Relaxed structures: Pnnm Pd2B(010) on Fm-3m TiN(100)

6 cells of Pd2B(010) on 10 of TiN(100), with [001] along [01-2]; the film is strained by +0.7% and +0.6% in the plane and −0.7% along its normal. The learned potential PET-MAD placed the film on the substrate, for up to three pairs of terminations. DFT then relaxed up to 6 Å on each side of the interface, with the rest of the substrate held and the rest of the film rigid, and the same atoms of each slab alone.

The interface (30 B, 60 N, 60 Pd and 60 Ti atoms), relaxed in r2SCAN+rVV10:
210
Lattice="2.9929 8.9787 0 -8.9787 2.9929 0 0 0 38.4" pbc="T T F"
N -8.977 2.992 7.063
N -5.984 2.992 7.063
N -2.991 2.992 7.063
N 0.001 2.992 7.063
N -5.984 5.985 7.063
N -2.991 5.985 7.063
N 0.001 5.985 7.063
N -5.984 8.978 7.063
N -2.991 8.978 7.063
N 0.001 8.978 7.063
Ti -1.496 1.494 7.245
Ti -7.482 4.487 7.245
Ti -4.489 4.487 7.245
Ti -1.496 4.487 7.245
Ti 1.497 4.487 7.245
Ti -4.489 7.48 7.245
Ti -1.496 7.48 7.245
Ti 1.497 7.48 7.245
Ti -4.489 10.473 7.245
Ti -1.496 10.473 7.245
N -1.497 1.495 9.226
Ti -5.988 2.991 9.246
Ti -2.995 2.991 9.246
Ti -0.002 2.991 9.246
N -7.482 4.488 9.226
N -4.49 4.488 9.226
N -1.497 4.488 9.226
N 1.496 4.488 9.226
Ti -5.988 5.984 9.246
Ti -2.995 5.984 9.246
Ti -0.002 5.984 9.246
N -4.49 7.48 9.226
N -1.497 7.481 9.226
N 1.496 7.481 9.226
Ti -5.988 8.977 9.246
Ti -2.995 8.977 9.246
Ti -0.002 8.977 9.246
Ti 2.991 8.977 9.246
N -4.49 10.473 9.226
N -1.497 10.473 9.226
Ti -1.499 1.496 11.326
Ti -7.485 4.489 11.326
Ti -4.492 4.489 11.326
Ti -1.499 4.489 11.326
Ti 1.494 4.489 11.326
Ti -4.492 7.482 11.326
Ti -1.499 7.482 11.326
Ti 1.494 7.482 11.326
Ti -4.492 10.475 11.326
Ti -1.499 10.475 11.326
N -5.986 2.992 11.356
N -2.993 2.992 11.356
N 0 2.992 11.356
N -5.986 5.984 11.356
N -2.993 5.984 11.356
N 0 5.984 11.356
N -5.986 8.977 11.356
N -2.993 8.977 11.356
N 0 8.977 11.356
N 2.992 8.977 11.356
N -1.5 1.497 13.421
N -7.483 4.49 13.432
N -4.492 4.486 13.441
N -1.498 4.489 13.419
N 1.495 4.493 13.443
N -4.494 7.481 13.425
N -1.498 7.482 13.426
N 1.493 7.483 13.434
N -4.491 10.476 13.425
N -1.499 10.473 13.441
Ti -0.001 0.006 13.471
Ti -5.992 2.986 13.477
Ti -2.998 2.99 13.474
Ti 0.001 2.996 13.474
Ti -5.99 5.982 13.488
Ti -2.993 5.988 13.472
Ti -0.002 5.988 13.479
Ti -5.989 8.983 13.478
Ti -2.993 8.977 13.475
Ti -0.006 8.974 13.481
Ti -1.494 1.507 15.527
Ti -7.48 4.496 15.549
Ti -4.502 4.477 15.544
Ti -1.5 4.487 15.522
Ti -4.5 7.476 15.539
Ti -1.509 7.483 15.535
Ti 1.499 7.501 15.546
Ti -4.489 10.476 15.54
N 0.001 0.009 15.58
N -5.986 2.985 15.611
N -3.003 2.99 15.592
N 0.005 3 15.587
Ti 1.496 4.49 15.554
N -5.992 5.985 15.608
N -3.001 5.98 15.579
N 0.001 5.992 15.589
N -5.998 8.985 15.592
N -3 8.971 15.591
N -0.003 8.98 15.601
Ti -1.502 10.46 15.558
N -1.513 1.51 17.601
Ti -2.945 2.969 17.61
Ti -0.029 3.044 17.631
Ti -8.95 3.063 17.598
N -4.476 4.48 17.643
N -1.505 4.493 17.643
Ti -5.991 5.99 17.636
Ti -2.971 5.958 17.596
Ti -0.057 6.017 17.615
N -4.519 7.479 17.634
Ti -3.039 8.908 17.626
Ti -5.973 9.015 17.603
Ti 0.01 8.973 17.632
N -4.509 10.474 17.631
Ti -6.021 2.94 17.658
N -7.478 4.489 17.699
N -7.471 7.497 17.718
N -1.493 7.471 17.67
N 1.507 7.502 17.672
N -1.482 10.45 17.71
Pd -4.478 4.183 19.743
Pd 1.088 5.128 19.867
Pd 2.023 8.155 19.914
Pd -2.18 10.116 19.856
Pd 0.186 2.104 20.104
Pd -3.237 6.928 20.11
B -1.537 1.062 20.603
B -5.943 2.912 20.562
B -0.506 4.01 20.581
B 0.428 7.021 20.611
B -3.763 8.88 20.55
B -5.003 5.948 20.658
Pd -2.218 2.99 21.154
Pd -5.53 7.805 21.295
Pd -0.145 8.94 21.342
Pd -4.53 10.686 21.25
Pd -1.077 5.888 21.363
Pd -6.487 4.672 21.478
Pd -4.806 2.367 22.33
Pd -3.789 5.32 22.319
Pd 1.645 6.774 22.344
Pd -0.381 0.754 22.402
Pd 0.655 3.799 22.389
Pd -2.822 8.405 22.392
B -3.179 3.444 23.064
B -2.219 6.46 23.105
B -6.69 7.932 23.117
B -1.197 9.466 23.145
B -5.681 10.888 23.08
B -7.738 4.931 23.17
Pd -2.59 1.602 23.882
Pd -7.099 3.064 23.901
Pd -1.623 4.574 23.909
Pd -6.093 6.088 23.915
Pd -0.616 7.567 23.896
Pd -5.108 9.068 23.916
Pd -4.352 3.836 24.832
Pd 0.156 2.32 24.902
Pd 1.142 5.319 24.864
Pd -3.341 6.819 24.862
Pd 2.138 8.305 24.857
Pd -2.326 9.814 24.897
B -1.448 1.197 25.642
B -5.937 2.694 25.642
B -0.45 4.19 25.642
B -4.939 5.687 25.642
B 0.548 7.183 25.642
B -3.942 8.68 25.642
Pd -2.054 3.062 26.43
Pd -6.544 4.559 26.43
Pd -1.057 6.055 26.43
Pd -5.546 7.551 26.43
Pd -0.059 9.048 26.43
Pd -4.548 10.544 26.43
Pd -0.302 0.815 27.392
Pd -4.791 2.312 27.392
Pd 0.696 3.808 27.392
Pd -3.794 5.304 27.392
Pd 1.693 6.801 27.392
Pd -2.796 8.297 27.392
B -3.2 3.443 28.191
B -7.689 4.94 28.191
B -2.202 6.436 28.191
B -6.691 7.933 28.191
B -1.204 9.429 28.191
B -5.694 10.926 28.191
Pd -2.568 1.571 28.919
Pd -7.057 3.067 28.919
Pd -1.57 4.564 28.919
Pd -6.06 6.06 28.919
Pd -0.573 7.556 28.919
Pd -5.062 9.053 28.919
Pd 0.189 2.315 29.979
Pd -4.3 3.811 29.979
Pd 1.187 5.308 29.979
Pd -3.303 6.804 29.979
Pd 2.184 8.301 29.979
Pd -2.305 9.797 29.979
B -1.429 1.193 30.725
B -5.918 2.689 30.725
B -0.432 4.185 30.725
B -4.921 5.682 30.725
B 0.566 7.178 30.725
B -3.923 8.675 30.725
Pd -2.034 3.056 31.338
Pd -6.523 4.553 31.338
Pd -1.036 6.049 31.338
Pd -5.526 7.546 31.338
Pd -0.039 9.042 31.338
Pd -4.528 10.539 31.338

The strained slab of Pnnm Pd2B(010) alone (30 B and 60 Pd atoms), relaxed in r2SCAN+rVV10:
90
Lattice="2.9929 8.9787 0 -8.9787 2.9929 0 0 0 25.6" pbc="T T F"
Pd 0.148 2.326 7.167
Pd -4.343 3.823 7.163
Pd 1.145 5.319 7.166
Pd -3.345 6.816 7.165
Pd 2.143 8.312 7.166
Pd -2.347 9.809 7.165
B -1.489 1.209 7.729
B -5.979 2.706 7.728
B -0.491 4.202 7.729
B -4.981 5.699 7.728
B 0.506 7.195 7.729
B -3.984 8.691 7.728
Pd -2.084 3.07 8.499
Pd -6.572 4.566 8.502
Pd -1.086 6.063 8.5
Pd -5.575 7.559 8.501
Pd -0.088 9.056 8.5
Pd -4.577 10.552 8.501
Pd -0.335 0.824 9.52
Pd -4.822 2.32 9.518
Pd 0.663 3.817 9.52
Pd -3.825 5.313 9.518
Pd 1.661 6.81 9.519
Pd -2.828 8.306 9.518
B -3.213 3.447 10.276
B -7.703 4.943 10.277
B -2.216 6.44 10.276
B -6.705 7.936 10.276
B -1.218 9.433 10.276
B -5.707 10.929 10.276
Pd -2.611 1.583 11.053
Pd -7.099 3.079 11.052
Pd -1.613 4.576 11.053
Pd -6.102 6.072 11.053
Pd -0.616 7.569 11.053
Pd -5.105 9.065 11.053
Pd 0.134 2.331 12.016
Pd -4.356 3.828 12.015
Pd 1.131 5.324 12.015
Pd -3.358 6.821 12.015
Pd 2.129 8.317 12.015
Pd -2.361 9.813 12.015
B -1.453 1.197 12.793
B -5.942 2.694 12.793
B -0.455 4.19 12.793
B -4.944 5.686 12.793
B 0.542 7.183 12.793
B -3.947 8.679 12.793
Pd -2.06 3.062 13.58
Pd -6.549 4.559 13.58
Pd -1.062 6.055 13.58
Pd -5.551 7.551 13.58
Pd -0.064 9.048 13.58
Pd -4.554 10.544 13.58
Pd -0.307 0.815 14.543
Pd -4.796 2.311 14.543
Pd 0.691 3.808 14.543
Pd -3.799 5.304 14.543
Pd 1.688 6.801 14.543
Pd -2.801 8.297 14.543
B -3.205 3.443 15.341
B -7.694 4.94 15.341
B -2.207 6.436 15.341
B -6.697 7.933 15.341
B -1.21 9.429 15.341
B -5.699 10.925 15.341
Pd -2.573 1.57 16.07
Pd -7.063 3.067 16.07
Pd -1.576 4.563 16.07
Pd -6.065 6.06 16.07
Pd -0.578 7.556 16.07
Pd -5.067 9.053 16.07
Pd 0.184 2.315 17.129
Pd -4.306 3.811 17.129
Pd 1.181 5.308 17.129
Pd -3.308 6.804 17.129
Pd 2.179 8.301 17.129
Pd -2.31 9.797 17.129
B -1.435 1.192 17.876
B -5.924 2.689 17.876
B -0.437 4.185 17.876
B -4.926 5.682 17.876
B 0.561 7.178 17.876
B -3.929 8.675 17.876
Pd -2.039 3.056 18.488
Pd -6.529 4.553 18.488
Pd -1.041 6.049 18.488
Pd -5.531 7.546 18.488
Pd -0.044 9.042 18.488
Pd -4.533 10.539 18.488
